Relaxed structures: amorphous Zr68Al17Sc15 oxynitride with 30% N

A learned potential made each cell by melting and quenching, and DFT then relaxed it at 0 K.

A cell of the glass, with its volume free (Al6N18O43Sc6Zr26), relaxed in r2SCAN+rVV10:
99
Lattice="10.8227 0 0 0 10.8227 0 0 0 10.8227" pbc="T T T"
O 10.118 1.418 0.081
Sc 0.506 5.501 0.121
O 5.364 5.719 0.142
Zr 3.208 8.278 0.136
O 10.073 9.542 0.232
O 7.563 9.14 0.354
Sc 6.208 7.543 0.452
N 1.974 3.852 0.716
Zr 0.903 10.569 0.856
Sc 9.285 7.752 0.976
O 4.671 0.375 1.393
Zr 3.843 2.282 1.484
Zr 6.752 4.636 1.566
N 7.669 6.55 1.643
Zr 6.562 10.43 1.587
O 10.756 6.395 1.698
Al 9.68 1.789 1.782
N 4.798 8.492 1.869
O 1.93 9.013 1.873
O 2.311 0.95 2.189
O 10.343 3.432 2.224
N 8.101 0.868 2.339
N 10.674 0.417 2.631
O 5.589 2.863 2.601
O 2.563 6.164 2.656
Zr 1.46 4.227 2.814
O 9.713 8.444 2.791
O 7.933 3.724 3.043
Zr 3.654 10.203 3.029
Zr 0.871 7.508 3.149
O 3.232 3.394 3.218
O 7.275 9.3 3.225
N 5.744 5.589 3.308
Zr 4.265 7.085 3.32
Al 1.141 1.221 3.644
Zr 7.479 7.155 3.704
Zr 7.113 1.979 3.775
Zr 9.223 10.203 3.803
N 5.18 0.23 4.148
O 0.502 5.561 4.072
Zr 9.58 4.181 4.188
N 0.679 2.806 4.44
Zr 4.742 4.107 4.373
N 3.143 8.523 4.52
O 2.484 0.447 4.555
O 8.774 5.992 4.687
O 5.749 7.796 4.728
N 0.244 8.177 4.96
O 7.73 0.477 5.165
O 8.648 2.705 5.337
O 5.989 2.821 5.403
O 3.979 5.7 5.415
Zr 6.367 9.703 5.424
N 10.55 0.12 5.537
O 8.274 8.827 5.464
Zr 1.551 9.639 5.561
Zr 4.114 1.177 5.844
O 3.508 3.078 5.986
Zr 0.062 6.341 6.048
Zr 10.612 2.229 6.263
O 10.44 4.338 6.288
Sc 3.931 7.497 6.278
O 5.789 0.486 6.846
Zr 7.229 1.963 6.881
Zr 9.645 9.377 6.956
O 3.016 10.818 7.036
Sc 3.009 4.696 7.131
N 1.886 6.516 7.138
O 5.443 8.599 7.087
N 1.001 9.161 7.411
N 9.887 7.379 7.545
O 0.963 1.916 7.928
O 8.857 2.189 8.126
O 6.236 2.896 8.348
O 8.229 4.987 8.306
O 7.794 9.664 8.342
O 4.483 5.335 8.352
Zr 1.585 10.787 8.48
Al 6.291 8.659 8.612
O 10.199 10.65 8.564
Al 8.786 6.596 8.723
Zr 0.99 7.601 8.738
O 2.291 3.96 8.849
Sc 6.33 5.021 9.096
O 7.122 7.127 9.194
Al 8.772 3.592 9.266
Zr 1.035 2.739 9.869
O 10.346 4.061 9.86
O 4.998 8.57 9.865
N 1.862 9.307 9.943
O 10.015 6.824 10.024
Zr 8.772 10.681 9.963
Al 6.261 2.386 10.096
Zr 3.513 4.816 10.251
N 2.238 6.584 10.313
O 1.929 1.014 10.384
O 6.955 0.808 10.511
N 7.469 3.727 10.597
N 4.661 3.072 10.676

A cell of the glass, with its volume free (Al7N19O43Sc6Zr26), relaxed in r2SCAN+rVV10:
101
Lattice="10.8686 0 0 0 10.8686 0 0 0 10.8686" pbc="T T T"
Zr 1.726 3.447 0.008
O 8.237 4.869 0.045
O 6.476 2.442 0.058
Zr 10.188 8.215 0.221
O 2.479 10.296 0.581
O 8.169 0.449 0.666
O 3.164 2.101 0.69
N 5.401 4.99 0.666
Al 2.46 8.514 0.68
O 10.539 10.224 0.757
Al 9.73 4.223 0.898
O 6.496 7.761 0.906
O 5.073 0.309 1.234
O 3.993 7.916 1.246
N 2.57 5.025 1.275
O 1.079 7.791 1.516
O 0.371 3.166 1.61
Zr 7.015 1.737 1.778
O 10.279 5.756 1.835
Al 6.279 6.163 1.755
O 8.721 3.034 1.921
O 8.976 8.557 1.858
Al 9.078 10.369 1.861
Zr 5.394 9.307 2.035
Zr 3.023 0.754 2.309
Zr 4.168 4.116 2.406
Zr 1.394 6.044 2.691
Al 10.149 2.441 2.83
O 7.258 10.469 2.788
O 9.732 0.721 2.949
O 7.612 6.123 2.9
O 6.026 2.796 3.152
O 5.123 5.745 3.156
Zr 9.322 7.108 3.245
O 3.767 9.949 3.19
N 3.61 2.371 3.422
O 1.42 0.983 3.516
O 5.719 8.512 3.916
O 2.602 4.713 4.003
O 10.466 9.006 4.047
O 2.442 7.307 4.215
N 10.671 2.975 4.491
N 10.834 6.214 4.474
Sc 6.329 6.629 4.545
Zr 10.805 0.058 4.628
Zr 1.906 2.778 4.676
O 8.133 7.884 4.786
Zr 7.379 9.941 4.836
Zr 5.143 2.029 4.942
Sc 3.826 8.737 4.871
O 1.844 9.782 5.349
Zr 0.77 7.934 5.42
N 5.863 0.259 5.486
N 8.923 0.206 5.559
Zr 10.473 4.509 5.891
Zr 2.947 5.75 5.894
O 4.721 6.886 5.853
O 6.358 3.167 6.046
N 3.203 1.806 6.076
O 7.266 5.869 6.147
N 1.492 4.016 6.558
O 0.436 0.651 6.701
Zr 8.489 7.382 6.817
O 4.066 9.565 6.778
Zr 2.428 0.113 6.942
O 10.308 8.678 6.913
O 4.236 4.61 7.002
N 2.112 7.289 7.008
N 7.423 9.23 7.095
N 9.23 3.428 7.436
N 10.071 6.108 7.357
Zr 9.331 10.431 7.393
Sc 5.818 5.74 7.546
Zr 7.341 2.643 7.606
Zr 5.823 10.557 7.559
Zr 3.304 3.012 7.904
O 7.568 0.71 8.43
N 4.787 1.525 8.407
Zr 0.012 2.414 8.383
Sc 3.596 8.34 8.417
Sc 0.593 7.274 8.46
O 7.665 6.726 8.611
O 6.799 4.205 8.775
O 2.612 10.225 8.855
Zr 9.164 5.093 8.952
N 4.986 6.903 9.044
N 10.033 0.735 9.114
N 1.935 1.899 9.141
O 3.002 4.467 9.501
O 0.308 8.979 9.478
N 5.252 9.712 9.454
Zr 6.599 8.144 9.744
Al 8.503 0.137 9.916
O 8.456 9.206 9.879
N 10.623 3.795 9.973
O 10.294 6.558 9.977
O 2.447 7.565 9.992
Zr 4.042 0.554 10.065
Sc 0.864 10.767 10.086
Al 6.667 4.121 10.573
Zr 3.804 5.996 10.557

A cell of the glass, with its volume free (Al7N18O43Sc5Zr26), relaxed in r2SCAN+rVV10:
99
Lattice="10.7413 0 0 0 10.7413 0 0 0 10.7413" pbc="T T T"
N 7.406 1.397 0.003
O 10.463 3.501 0.023
N 5.234 4.009 0.04
N 7.693 5.64 0.147
Al 3.611 10.5 0.166
Sc 1.356 2.201 0.304
Al 3.415 4.508 0.296
Al 1.745 7.165 0.255
Zr 7.728 7.801 0.279
O 4.719 1.059 0.63
Zr 9.698 5.253 0.788
O 2.053 0.138 0.915
Zr 9.152 1.946 0.923
N 3.121 6.22 1.021
O 3.951 9.184 1.23
Zr 6.55 10.703 1.412
N 2.692 3.262 1.549
O 1.061 8.33 1.455
Zr 6.569 4.439 1.561
O 9.11 7.232 1.828
O 8.587 3.753 2.005
O 6.562 8.314 1.964
O 0.092 1.48 2.055
Zr 4.531 7.4 2.115
N 0.073 5.213 2.515
N 8.208 0.741 2.575
Zr 4.019 2.017 2.573
Zr 2.356 9.636 2.683
N 5.637 5.827 2.776
N 5.788 3.036 3.045
Sc 0.133 7.231 3.103
O 5.425 0.323 3.174
Zr 1.862 4.428 3.179
Sc 7.56 7.007 3.402
N 2.788 0.635 3.638
O 3.841 8.555 3.719
Zr 10.037 1.025 3.867
Zr 9.432 4.401 4.03
O 0.998 8.929 4.001
Zr 6.928 1.598 4.064
O 0.682 3.073 4.217
O 3.397 3.369 4.285
O 1.908 6.1 4.347
N 7.512 5.107 4.379
O 9.54 6.602 4.43
Zr 5.543 4.558 4.544
O 8.801 2.386 4.708
O 9.495 10.017 4.779
Zr 4.481 10.091 5.142
N 7.096 7.867 5.174
Zr 2.2 1.835 5.275
N 6.487 0.304 5.611
O 4.347 6.066 5.658
O 0.313 0.94 5.781
O 4.201 1.337 5.946
O 6.454 3.001 5.856
Zr 0.675 9.409 5.946
Al 2.48 6.287 6.034
Zr 7.899 9.568 5.975
O 9.444 4.506 6.101
Al 5.629 7.229 6.185
Zr 8.626 6.396 6.301
N 2.491 10.418 6.325
O 1.468 7.628 6.735
O 9.614 8.189 6.676
Al 5.708 1.67 6.781
N 4.913 8.804 6.76
Zr 8.423 2.984 7.055
O 2.009 5.004 7.221
O 6.75 6.225 7.228
O 2.042 2.351 7.298
O 8.788 0.992 7.511
Zr 3.359 0.639 7.906
O 7.574 9.257 7.938
Zr 0.253 1.232 7.956
O 4.399 2.582 8.103
O 10.216 3.073 8.116
Al 3.195 3.931 8.096
O 9.773 6.021 8.106
O 0.137 9.888 8.058
O 5.742 0.617 8.279
N 7.124 3.466 8.525
O 4.353 5.223 8.497
Zr -0.001 7.764 8.464
Sc 0.508 4.636 8.689
Zr 5.645 9.064 8.684
Zr 6.194 5.366 9.097
O 1.856 0.93 9.343
O 3.875 9.938 9.314
Zr 8.398 10.613 9.321
O 1.619 8.32 9.646
Zr 5.884 2.3 9.701
O 2.301 3.867 9.693
O 5.99 7.35 9.75
O 9.474 8.696 9.979
N 10.111 0.806 10.13
O 0.428 6.153 10.246
N 6.915 9.642 10.442
Sc 0.625 9.92 10.444

A cell of the glass, with its volume free (Al6N18O43Sc6Zr26), relaxed in r2SCAN+rVV10:
99
Lattice="10.8095 0 0 0 10.8095 0 0 0 10.8095" pbc="T T T"
Zr 4.507 4.204 0.004
Zr 7.843 2.073 0.099
O 8.698 6.362 0.308
Al 7.331 9.934 0.453
Zr 4.227 0.411 0.64
Zr 0.331 1.773 0.641
O 2.165 0.688 0.908
Al 5.187 8.231 0.869
O 3.644 9.245 1.024
Zr 9.915 7.86 1.116
O 0.867 8.886 1.109
O 6.54 3.517 1.314
Zr 7.108 5.538 1.275
O 9.425 2.841 1.352
Zr 1.321 5.273 1.505
O 2.665 6.748 1.578
O 7.855 0.581 1.73
O 1.255 3.263 1.884
O 6.238 9.495 1.871
O 4.111 4.319 2.112
N 5.666 6.931 2.099
O 10.686 0.553 2.347
N 4.864 1.032 2.498
Zr 1.593 10.33 2.467
O 10.498 6.201 2.585
O 8.809 8.327 2.677
Al 6.492 0.233 2.926
Zr 5.417 2.839 3.07
Sc 3.922 6.083 3.053
Zr 9.096 1.815 3.186
Zr 7.047 8.046 3.415
N 7.51 5.655 3.489
O 1.98 5.271 3.602
Al 9.316 5.367 3.702
O 2.223 0.991 3.825
Zr 2.093 3.126 3.826
O 1.864 8.774 3.774
N 7.087 1.943 3.87
O 9.708 3.663 3.991
O 6.722 9.961 4.308
Sc 0.627 7.16 4.539
N 3.99 2.873 4.688
O 4.606 5.902 5.034
N 9.303 1.062 5.077
O 10.263 8.654 5.26
O 4.151 9.611 5.278
Zr 6.617 5.7 5.438
N 9.886 5.988 5.378
Al 2.436 9.154 5.403
O 1.199 3.119 5.549
Zr 3.57 0.901 5.558
N 7.084 7.698 5.566
Zr 7.432 1.845 5.907
Zr 10.333 10.527 6.017
Zr 10.392 4.131 6.079
N 1.92 7.627 6.222
Zr 6.006 9.456 6.205
N 6.518 3.752 6.275
N 1.803 10.633 6.288
Zr 4.381 3.775 6.564
Sc 8.998 7.659 6.588
N 5.79 0.7 6.685
O 8.928 2.999 6.944
Zr 3.633 6.797 7.083
O 2.858 4.925 7.151
O 8.647 9.698 7.238
N 3.359 1.952 7.367
O 5.441 5.756 7.502
O 5.009 8.322 7.608
O 10.579 0.601 7.845
Al 1.133 8.003 7.912
O 8.052 6.045 7.978
N 0.07 4.474 8.156
Zr 1.968 0.559 8.332
N 10.204 7.689 8.329
Zr 6.943 4.283 8.438
Zr 5.146 1.412 8.639
O 4.902 3.539 8.639
Zr 9.946 2.453 8.679
Sc 1.971 3.93 8.728
O 2.398 7.095 8.743
O 7.096 2.217 8.867
Sc 9.782 9.822 9.021
Sc 5.934 7.169 9.135
O 1.243 9.446 9.062
Zr 9.756 5.874 9.24
O 3.741 0.04 9.309
N 1.11 2.203 9.487
O 8.696 3.891 9.726
N 9.482 1.079 10.21
N 6.156 5.327 10.193
O 4.303 7.318 10.353
O 6.502 8.547 10.43
O 6.294 0.439 10.51
O 2.552 4.686 10.511
O 4.359 2.254 10.646
Zr 2.37 7.893 10.669
O 0.485 6.494 10.798
O 8.952 9.279 10.806

A cell of the glass, with its volume free (Al7N19O43Sc6Zr26), relaxed in r2SCAN+rVV10:
101
Lattice="10.7819 0 0 0 10.7819 0 0 0 10.7819" pbc="T T T"
Zr 6.865 0.927 0.262
O 0.66 5.381 0.296
N 2.545 0.088 0.423
Zr 4.363 3.782 0.6
O 4.724 8.169 0.63
O 0.775 2.553 0.677
O 8.773 6.658 0.68
Sc 7.565 5.114 0.962
O 9.288 4.058 1.245
O 7.52 9.393 1.194
Zr 0.885 9.402 1.282
O 5.482 0.64 1.687
O 8.348 1.243 1.657
O 3.463 2.54 1.728
Sc 10.325 5.985 1.896
O 6.131 3.679 2.048
Sc 6.168 8.139 2.111
Zr 10.169 2.38 2.205
O 10.689 0.262 2.313
Zr 3.427 0.583 2.347
O 3.885 5.155 2.329
O 6.429 6.206 2.273
N 10.234 8.374 2.415
Zr 8.844 10.012 2.784
O 0.503 4.297 2.94
O 2.28 9.654 2.919
Al 5.44 4.966 3.158
O 1.532 6.771 3.226
Zr 6.016 1.96 3.461
O 4.806 8.605 3.518
O 2.103 1.455 3.615
Zr 2.36 4.886 3.64
N 9.218 5.995 3.747
O 7.4 8.481 3.83
O 7.213 0.249 3.875
N 9.857 2.327 4.201
Zr 2.953 7.995 4.21
N 4.593 0.65 4.278
O 4.603 3.471 4.277
Sc 0.878 10.723 4.288
Zr 10.573 7.659 4.461
O 6.07 5.5 4.733
Zr 10.036 4.391 4.791
N 9.654 10.107 4.791
Zr 5.894 9.74 4.916
Zr 7.7 6.704 4.986
N 6.973 2.59 5.184
O 1.91 3.553 5.182
N 3.341 6.133 5.249
O 1.349 8.78 5.173
Zr 8.559 1.242 5.286
Zr 3.232 1.884 5.352
N 0.482 5.775 5.795
O 3.848 8.953 5.984
N 1.733 0.619 6.126
Zr 5.743 3.963 6.055
N 9.247 7.571 6.097
O 6.247 8.066 6.237
N 8.603 4.767 6.32
O 7.215 10.365 6.567
Sc 9.104 9.437 6.68
Zr 2.069 4.851 6.787
Zr 4.527 7.047 6.871
Al 2.912 10.184 6.883
O 3.896 3.301 6.962
O 4.186 0.644 7.109
N 9.409 1.548 7.189
Al 0.464 1.046 7.317
O 6 5.644 7.467
Zr 9.957 6.108 7.467
O 6.342 2.867 7.826
Zr 8.297 3.221 7.842
O 10.624 10.12 7.846
O 2.975 6.232 7.967
Zr 6.466 9.3 8.28
N 0.698 4.744 8.432
O 2.388 9.627 8.464
Zr 4.696 1.978 8.576
Al 7.182 6.149 8.747
O 0.286 7.467 8.668
N 7.86 7.886 8.712
N 4.84 8.042 8.782
O 8.65 5.088 8.948
N 0.718 1.717 9.022
Al 0.76 9.109 9.067
Zr 9.66 0.69 9.375
O 5.207 0.043 9.524
O 7.771 10.484 9.549
Zr 1.734 6.241 9.663
N 8.787 2.489 9.787
O 3.271 2.713 9.829
Zr 10.512 3.718 10.068
Zr 3.695 9.485 10.135
Al 4.841 6.827 10.23
O 6.277 5.788 10.251
Al 1.917 1.657 10.416
O 5.791 2.558 10.394
N 10.409 9.742 10.447
O 3.604 5.583 10.462
O 1.93 8.205 10.565
Sc 8.723 8.466 10.573

A cell of the glass, with its volume free (Al6N18O43Sc6Zr26), relaxed in r2SCAN+rVV10:
99
Lattice="10.7698 0 0 0 10.7698 0 0 0 10.7698" pbc="T T T"
Zr 8.696 4.588 0.003
O 7.356 7.782 0.51
N 4.766 10.653 0.613
Sc 2.529 5.803 0.716
Sc 5.646 6.568 0.682
O 9.752 8.924 0.716
O 7.677 10.755 0.737
O 10.093 1.215 1.049
Zr 0.582 3.131 1.03
O 2.054 9.686 1.069
O 7.735 3.237 1.288
O 10.102 4.76 1.437
O 0.929 6.989 1.381
N 3.712 7.453 1.588
Zr 2.797 0.814 1.751
Al 8.241 8.452 1.941
N 4.019 2.699 2.032
Zr 8.648 0.896 2.394
Zr 6.087 3.356 2.409
O 1.582 4.661 2.414
O 6.041 5.543 2.376
Zr 5.579 10.368 2.544
Zr 2.028 8.338 2.644
O 1.401 1.93 2.677
Al 10.724 5.858 2.763
N 6.316 8.529 2.787
O 6.642 1.304 2.894
N 9.115 7.109 2.874
O 8.86 9.809 3.122
O 3.697 10.499 3.291
Zr 5.016 7.114 3.54
Zr 2.767 3.511 3.579
Sc 7.99 5.709 3.871
N 0.866 7.08 3.977
O 0.989 10.089 4.018
O 9.323 1.807 4.08
O 9.89 4.792 4.057
N 6.812 3.77 4.291
O 3.319 8.114 4.329
N 3.641 5.261 4.401
Zr 9.914 8.209 4.497
Zr 0.322 1.124 4.986
O 1.457 2.769 5.102
N 6.205 6.437 5.056
O 4.013 2.707 5.407
Sc 2.567 9.802 5.392
Zr 7.969 2.583 5.492
Zr 2.213 6.688 5.533
Zr 5.248 4.667 5.608
N 8.981 6.704 5.699
Al 10.099 5.18 5.772
O 6.873 0.855 5.916
O 9.411 9.543 6.185
O 4.282 10.407 6.216
O 1.042 5.207 6.348
Al 7.302 7.01 6.367
N 1.272 8.328 6.455
N 1.275 0.277 6.624
O 9.256 3.821 6.557
O 9.387 1.261 6.662
Zr 4.946 1.469 6.749
Zr 2.444 3.52 6.85
O 6.314 3.177 6.964
O 6.858 8.596 7.069
Al 0.138 9.596 7.114
O 3.562 7.707 7.176
Zr 7.938 10.52 7.282
N 4.047 4.833 7.368
Sc 4.942 9.118 7.671
O 6.762 6.058 7.802
O 0.967 2.853 7.967
N 3.542 2.108 8.169
Al 1.999 8.383 8.222
O 5.886 0.097 8.292
Zr 9.706 2.598 8.302
Zr 1.903 0.871 8.606
Zr 6.16 4.24 8.79
Zr 3.917 6.335 8.77
O 3.087 9.778 8.828
N 0.335 9.177 8.927
O 8.206 1.052 9.024
O 8.063 3.712 8.97
O 8.301 9.325 9.058
O 10.728 0.975 9.159
Zr 7.453 7.504 9.311
N 5.219 7.904 9.563
O 9.352 6.466 9.748
N 2.213 7.157 9.667
O 5.682 2.605 10.075
Zr 6.34 0.736 10.153
O 10.173 3.346 10.161
Zr 9.575 10.558 10.25
O 6.931 5.516 10.287
Zr 0.078 7.66 10.339
Sc 3.643 3.066 10.401
N 4.365 5.111 10.385
O 2.211 1.536 10.701
O 1.911 4.083 10.657
Zr 3.709 8.959 10.714
